Relaxed crystal structures

LiSrN (Pnma), relaxed in r2SCAN+rVV10:
{"group": "Pnma", "cell": {"a": 9.093, "b": 3.748, "c": 5.764}, "sites": [["Li", "4c", 0.0367, 0.25, 0.0764], ["Sr", "4c", 0.1589, 0.25, 0.5222], ["N", "4c", 0.4157, 0.25, 0.7272]]}
